Relaxed surfaces of CoNi2Si6 (Immm)

Miller indices refer to the conventional cell with roughly a = 3.8 Å, b = 11.3 Å, c = 5.3 Å. A slab's termination, or an adsorbate's site, needn't be the most stable one. Unless it was free, the lattice is the bulk crystal's, which may come from another functional.

A (101) slab (4 Co, 8 Ni and 24 Si atoms), relaxed in r2SCAN:
36
Lattice="6.5348 0 0 -3.256 5.6659 0 0 0 24.8493" pbc="T T F"
Si 0.018 0.031 7.093
Si 3.246 1.904 7.092
Si 0.033 3.764 7.092
Ni 4.363 0.011 7.754
Co 1.097 1.895 7.785
Ni -2.164 3.788 7.754
Si 2.181 0.016 8.523
Si -1.073 1.899 8.523
Si 2.185 3.776 8.542
Si 1.108 1.914 10.047
Si 4.347 3.792 10.062
Si 1.122 5.658 10.062
Ni 2.191 0.006 10.859
Ni -1.087 1.902 10.859
Co 2.191 3.786 10.868
Si 3.263 1.913 11.671
Si 0.033 3.782 11.671
Si 3.276 5.66 11.681
Si 2.163 0.012 13.178
Si -1.067 1.881 13.178
Si 2.199 3.8 13.169
Co 0.005 0.008 13.981
Ni 3.282 1.891 13.99
Ni 0.005 3.788 13.99
Si 4.384 0.002 14.787
Si 1.088 1.88 14.802
Si -2.182 3.802 14.787
Si 0.01 0.018 16.307
Si 3.268 1.895 16.326
Si 0.014 3.778 16.326
Ni 4.359 0.006 17.095
Co 1.099 1.899 17.064
Ni -2.167 3.783 17.095
Si 2.162 0.03 17.758
Si -1.051 1.89 17.758
Si 2.178 3.763 17.756

A (031) slab (4 Co, 8 Ni and 24 Si atoms), relaxed in r2SCAN:
36
Lattice="3.7828 0 0 1.8914 9.8088 0 0 0 24.8374" pbc="T T F"
Si 3.783 0.045 7.131
Si 1.891 3.234 7.103
Si 3.783 6.548 7.059
Co 1.892 1.093 7.805
Ni 3.783 4.376 7.754
Ni 1.892 7.626 7.753
Si 3.783 2.189 8.527
Si 1.893 5.449 8.547
Si 3.784 8.724 8.51
Si 1.892 1.093 10.053
Si 3.783 4.384 10.083
Si 1.892 7.606 10.073
Ni 3.783 8.718 10.849
Ni 3.783 2.18 10.865
Co 1.892 5.449 10.872
Si 1.892 3.285 11.654
Si 3.783 6.526 11.66
Si 1.892 9.802 11.674
Si 3.782 2.159 13.184
Si 1.891 5.451 13.164
Si 3.782 8.727 13.178
Ni 1.891 3.264 13.973
Ni 3.782 6.535 13.989
Co 1.891 9.804 13.966
Si 1.891 1.06 14.755
Si 3.783 4.35 14.784
Si 1.891 7.647 14.764
Si 1.891 3.255 16.31
Si 3.782 6.529 16.328
Si 1.89 9.803 16.291
Co 3.783 4.351 17.032
Ni 1.891 1.068 17.083
Ni 1.891 7.627 17.084
Si 3.783 2.21 17.735
Si 1.891 5.399 17.706
Si 3.783 8.704 17.778

A (010) slab (3 Co, 6 Ni and 18 Si atoms), relaxed in r2SCAN:
27
Lattice="3.7828 0 0 0 5.3426 0 0 0 29.1158" pbc="T T F"
Ni 0 0 6.984
Si 1.891 1.44 6.983
Si 1.891 3.903 6.983
Si 0 1.355 8.833
Si 0 3.987 8.833
Co 1.891 2.671 8.971
Ni 0 0 10.769
Si 1.891 1.339 10.772
Si 1.891 4.003 10.772
Si 0 1.329 12.675
Ni 1.891 2.671 12.686
Si 0 4.013 12.675
Co 0 0 14.558
Si 1.891 1.316 14.558
Si 1.891 4.026 14.558
Si 0 1.329 16.44
Ni 1.891 2.671 16.43
Si 0 4.013 16.44
Ni 0 0 18.346
Si 1.891 1.339 18.344
Si 1.891 4.003 18.344
Co 1.891 2.671 20.145
Si 0 1.355 20.283
Si 0 3.987 20.283
Ni 0 0 22.132
Si 1.891 1.44 22.133
Si 1.891 3.903 22.133

A (100) slab (6 Co, 12 Ni and 36 Si atoms), relaxed in r2SCAN:
54
Lattice="5.3426 0 0 0 11.3121 0 0 0 23.477" pbc="T T F"
Co 0 0 7.039
Si 1.429 1.861 6.984
Si 3.914 1.861 6.984
Ni 0 3.774 6.993
Si 1.442 5.656 6.976
Si 3.901 5.656 6.976
Ni 0 7.538 6.993
Si 1.429 9.451 6.984
Si 3.914 9.451 6.984
Si 1.344 3.789 8.832
Si 3.998 3.789 8.832
Si 1.344 7.524 8.832
Si 3.998 7.524 8.832
Si 1.307 0 8.856
Si 4.035 0 8.856
Ni 2.671 1.891 8.994
Co 2.671 5.656 8.972
Ni 2.671 9.421 8.994
Ni 0 3.764 10.736
Ni 0 7.549 10.736
Co 0 0 10.77
Si 1.326 1.864 10.827
Si 4.016 1.864 10.827
Si 1.351 5.656 10.804
Si 3.992 5.656 10.804
Si 1.326 9.448 10.827
Si 4.016 9.448 10.827
Si 1.32 0 12.673
Si 4.022 0 12.673
Ni 2.671 1.893 12.741
Si 1.345 3.792 12.65
Si 3.998 3.792 12.65
Co 2.671 5.656 12.707
Si 1.345 7.52 12.65
Si 3.998 7.52 12.65
Ni 2.671 9.42 12.741
Co 0 0 14.505
Ni 0 3.765 14.483
Ni 0 7.547 14.483
Si 1.327 1.868 14.645
Si 4.016 1.868 14.645
Si 1.364 5.656 14.621
Si 3.979 5.656 14.621
Si 1.327 9.445 14.645
Si 4.016 9.445 14.645
Co 2.671 5.656 16.438
Si 1.229 0 16.501
Si 4.113 0 16.501
Ni 2.671 1.882 16.484
Si 1.243 3.795 16.493
Si 4.1 3.795 16.493
Si 1.243 7.517 16.493
Si 4.1 7.517 16.493
Ni 2.671 9.43 16.484

A (051) slab (5 Co, 10 Ni and 30 Si atoms), relaxed in r2SCAN:
45
Lattice="3.7828 0 0 1.8914 14.5047 0 0 0 24.7535" pbc="T T F"
Si 3.783 2.048 7.156
Ni 1.891 3.321 7.573
Si 3.783 13.379 7.808
Si 3.783 4.566 8.101
Co 3.782 0.062 8.255
Si 1.891 10.094 8.412
Si 1.89 1.297 8.67
Ni 3.783 11.306 8.857
Si 3.784 6.827 9.061
Si 1.891 12.543 9.349
Ni 1.891 8.1 9.535
Si 1.891 3.776 9.793
Si 3.781 9.341 10.096
Co 3.782 4.928 10.423
Si 3.783 0.496 10.453
Si 1.89 6.176 10.82
Ni 1.891 1.742 10.955
Si 3.783 11.762 11.128
Si 3.783 2.965 11.519
Ni 1.892 12.998 11.645
Si 1.892 8.627 11.824
Si 3.783 14.248 12.152
Co 3.783 9.839 12.377
Si 3.782 5.43 12.602
Si 1.891 11.052 12.93
Ni 1.891 6.68 13.108
Si 1.891 2.209 13.235
Si 3.783 7.917 13.625
Ni 3.783 3.432 13.798
Si 1.893 13.502 13.934
Co 1.892 0.246 14.33
Si 1.891 4.678 14.3
Si 3.784 10.338 14.658
Si 3.783 1.398 14.961
Ni 1.892 11.579 15.219
Si 1.891 7.136 15.404
Si 3.782 12.852 15.693
Ni 3.783 8.373 15.896
Si 3.784 3.877 16.083
Si 1.891 9.584 16.341
Co 1.892 5.112 16.499
Si 1.892 0.608 16.653
Si 3.782 6.3 16.946
Ni 3.783 1.853 17.181
Si 1.892 3.126 17.598

A (132) slab (6 Co, 12 Ni and 36 Si atoms), relaxed in r2SCAN:
54
Lattice="6.5348 0 0 -0.0058 9.2618 0 0 0 23.4923" pbc="T T F"
Ni 3.242 0.006 7.017
Si 5.492 0.748 6.993
Si 3.196 2.395 6.989
Co 5.434 3.093 7.042
Si 1.134 3.81 6.983
Si 5.354 5.437 7.007
Ni 1.083 6.192 7.007
Si 3.357 6.895 7.005
Si 0.976 8.557 6.985
Si 6.505 2.337 8.84
Si 4.36 3.874 8.846
Si 2.19 5.416 8.842
Si 6.499 6.951 8.841
Si 2.171 0.786 8.866
Si 4.322 8.474 8.873
Ni 6.518 0.011 8.99
Ni 2.16 3.102 8.993
Co 4.347 6.174 9.003
Ni 1.071 6.179 10.746
Co 3.247 0.012 10.753
Si 5.405 0.78 10.816
Si 3.249 2.312 10.837
Ni 5.44 3.093 10.774
Si 1.089 3.862 10.848
Si 5.419 5.409 10.82
Si 3.257 6.967 10.815
Si 1.09 8.5 10.823
Si 4.322 8.501 12.645
Ni 6.512 0.008 12.719
Si 2.169 0.79 12.655
Si 0.012 2.321 12.677
Co 2.17 3.09 12.74
Si 4.322 3.863 12.669
Si 2.155 5.397 12.677
Ni 4.341 6.184 12.747
Si 6.527 6.954 12.672
Ni 3.257 -0.001 14.499
Ni 5.434 3.091 14.503
Co 1.064 6.189 14.489
Si 3.246 2.315 14.626
Si 1.089 3.89 14.619
Si 1.052 8.489 14.647
Si 5.447 0.765 14.652
Si 5.448 5.412 14.651
Si 3.221 6.948 14.65
Co 6.518 0.009 16.45
Si 2.221 0.706 16.503
Si 6.46 2.354 16.5
Ni 2.175 3.096 16.476
Si 4.435 3.806 16.507
Si 2.054 5.468 16.487
Ni 4.328 6.172 16.486
Si 0.057 6.926 16.485
Si 4.277 8.553 16.51
